Relaxed crystal structures

Li5CrBr8 (Cmmm), relaxed in r2SCAN:
{"group": "Cmmm", "cell": {"a": 7.741, "b": 10.827, "c": 7.706}, "sites": [["Li", "2a", 0, 0, 0], ["Li", "8m", 0.25, 0.25, 0.2338], ["Cr", "2d", 0, 0, 0.5], ["Br", "4i", 0, 0.2524, 0], ["Br", "4j", 0, 0.2335, 0.5], ["Br", "8o", 0.2314, 0, 0.2686]]}

Li3CrN2 (Ibam), relaxed in r2SCAN:
{"group": "Ibam", "cell": {"a": 4.812, "b": 9.522, "c": 4.846}, "sites": [["Cr", "4a", 0, 0, 0.25], ["Li", "4b", 0.5, 0, 0.25], ["Li", "8g", 0, 0.2598, 0.25], ["N", "8j", 0.2178, 0.1116, 0]]}

Li2CrN2 (P42/nmc), relaxed in r2SCAN:
{"group": "P4_2/nmc", "origin": 1, "cell": {"a": 3.194, "c": 9.222}, "sites": [["Cr", "2a", 0, 0, 0], ["Li", "4c", 0, 0, 0.283], ["N", "4d", 0, 0.5, 0.1083]]}

LiCrAs (P4/nmm), relaxed in r2SCAN:
{"group": "P4/nmm", "origin": 2, "cell": {"a": 4.181, "c": 6.054}, "sites": [["Cr", "2a", 0.75, 0.25, 0], ["Li", "2b", 0.75, 0.25, 0.5], ["As", "2c", 0.25, 0.25, 0.2365]]}

Li5CrMn3As4 (Cm), relaxed in r2SCAN:
{"group": "Cm", "cell": {"a": 8.446, "b": 8.46, "c": 6.154, "beta": 89.72}, "sites": [["Cr", "2a", 0, 0, 0], ["Mn", "2a", 0.4981, 0, 0.0087], ["Mn", "4b", 0.2422, 0.2501, 0.0057], ["As", "2a", 0.2489, 0, 0.2543], ["As", "2a", 0.7459, 0, 0.2333], ["As", "4b", -0.0077, 0.2555, 0.7584], ["Li", "2a", 0.9825, 0, 0.4893], ["Li", "2a", 0.5115, 0, 0.4879], ["Li", "4b", 0.2443, 0.2646, 0.489], ["Li", "2a", 0.2528, 0, 0.7142]]}

Li5CrMn3P4 (Cm), relaxed in r2SCAN:
{"group": "Cm", "cell": {"a": 8.17, "b": 8.178, "c": 5.933, "beta": 89.87}, "sites": [["Cr", "2a", 0, 0, 0], ["Mn", "2a", 0.4999, 0, 0.0083], ["Mn", "4b", 0.2454, 0.2505, 0.005], ["P", "2a", 0.2504, 0, 0.2473], ["P", "2a", 0.7477, 0, 0.2272], ["P", "4b", -0.0048, 0.2549, 0.7646], ["Li", "2a", 0.9841, 0, 0.488], ["Li", "2a", 0.5147, 0, 0.4879], ["Li", "4b", 0.2471, 0.2654, 0.4883], ["Li", "2a", 0.2551, 0, 0.7079]]}

Li5CrMn3Sb4 (Cm), relaxed in r2SCAN:
{"group": "Cm", "cell": {"a": 9.023, "b": 9.046, "c": 6.638, "beta": 89.53}, "sites": [["Cr", "2a", 0, 0, 0], ["Mn", "2a", 0.4959, 0, 0.009], ["Mn", "4b", 0.2368, 0.2492, 0.0068], ["Sb", "2a", 0.2459, 0, 0.2555], ["Sb", "2a", 0.7444, 0, 0.2354], ["Sb", "4b", -0.0117, 0.2551, 0.7576], ["Li", "2a", 0.981, 0, 0.4935], ["Li", "2a", 0.506, 0, 0.4893], ["Li", "4b", 0.2402, 0.2625, 0.4911], ["Li", "2a", 0.2477, 0, 0.7308]]}

Li4CrMn2P3 (C2/m), relaxed in r2SCAN:
{"group": "C2/m", "cell": {"a": 17.177, "b": 5.845, "c": 5.936, "beta": 90.11}, "sites": [["Cr", "4g", 0, 0.2547, 0], ["Mn", "8j", 0.1656, 0.2541, 0.0173], ["P", "4i", 0.082, 0, 0.2539], ["P", "4i", 0.243, 0, 0.7707], ["P", "4i", 0.4119, 0, 0.2325], ["Li", "4h", 0, 0.2858, 0.5], ["Li", "8j", 0.1717, 0.2679, 0.4906], ["Li", "4i", 0.0839, 0, 0.7116]]}

Li4CrMn2P3 (P4/nmm), relaxed in r2SCAN:
{"group": "P4/nmm", "origin": 2, "cell": {"a": 4.077, "c": 18.044}, "sites": [["Cr", "2a", 0.75, 0.25, 0], ["Mn", "4f", 0.75, 0.25, 0.3369], ["P", "2c", 0.25, 0.25, 0.0849], ["P", "2c", 0.25, 0.25, 0.7402], ["P", "2c", 0.25, 0.25, 0.4121], ["Li", "2c", 0.25, 0.25, 0.9072], ["Li", "4f", 0.75, 0.25, 0.1784], ["Li", "2b", 0.75, 0.25, 0.5]]}

Li4CrMn2P3 (P21/m), relaxed in r2SCAN:
{"group": "P2_1/m", "cell": {"a": 12.415, "b": 4.069, "c": 5.976, "beta": 90.06}, "sites": [["Cr", "2e", 0.9154, 0.25, 1.0137], ["Mn", "2e", 0.2462, 0.25, 0.0078], ["Mn", "2e", 0.5833, 0.25, 1.006], ["P", "2e", 0.0845, 0.25, 0.2394], ["P", "2e", 0.4167, 0.25, 0.2289], ["P", "2e", 0.7459, 0.25, 0.2354], ["Li", "2e", 0.829, 0.25, 0.6125], ["Li", "2e", 0.2786, 0.25, 0.5318], ["Li", "2e", 0.5767, 0.25, 0.5052], ["Li", "2e", 0.0549, 0.25, 0.6597]]}

Li4CrMn2P3 (Cmme), relaxed in r2SCAN:
{"group": "Cmme", "cell": {"a": 5.651, "b": 17.481, "c": 6.022}, "sites": [["Li", "8j", 0.25, 0.175, 0], ["Li", "8m", 0, 0.0569, 0.1556], ["Cr", "4b", 0.25, 0, 0.5], ["Mn", "8k", 0.25, 0.1646, 0.5], ["P", "4g", 0, 0.25, 0.2729], ["P", "8m", 0, 0.0857, 0.743]]}

Li3CrMnP2 (Pccm), relaxed in r2SCAN:
{"group": "Pccm", "cell": {"a": 5.844, "b": 6.096, "c": 5.6}, "sites": [["Cr", "2e", 0, 0, 0.25], ["Mn", "2f", 0.5, 0, 0.25], ["Li", "2h", 0.5, 0.5, 0.25], ["Li", "4q", 0.1668, 0.6581, 0], ["P", "4q", 0.2571, 0.2412, 0]]}
